Relaxed surfaces of La2Si2Ni (Cmcm)

Miller indices refer to the conventional cell with roughly a = 4.2 Å, b = 24.6 Å, c = 4.1 Å. A slab's termination, or an adsorbate's site, needn't be the most stable one. Unless it was free, the lattice is the bulk crystal's, which may come from another functional.

A (010) slab (4 La, 2 Ni and 4 Si atoms), relaxed in r2SCAN:
10
Lattice="4.0716 0 0 0 4.3001 0 0 0 25.9803" pbc="T T F"
La 3.054 0 7.82
Ni 1.018 2.15 8.836
Si 3.054 2.15 9.93
La 1.018 0 11.195
Si 3.054 2.15 12.365
Si 1.018 2.15 13.616
La 3.054 0 14.785
Si 1.018 2.15 16.051
Ni 3.054 2.15 17.144
La 1.018 0 18.16
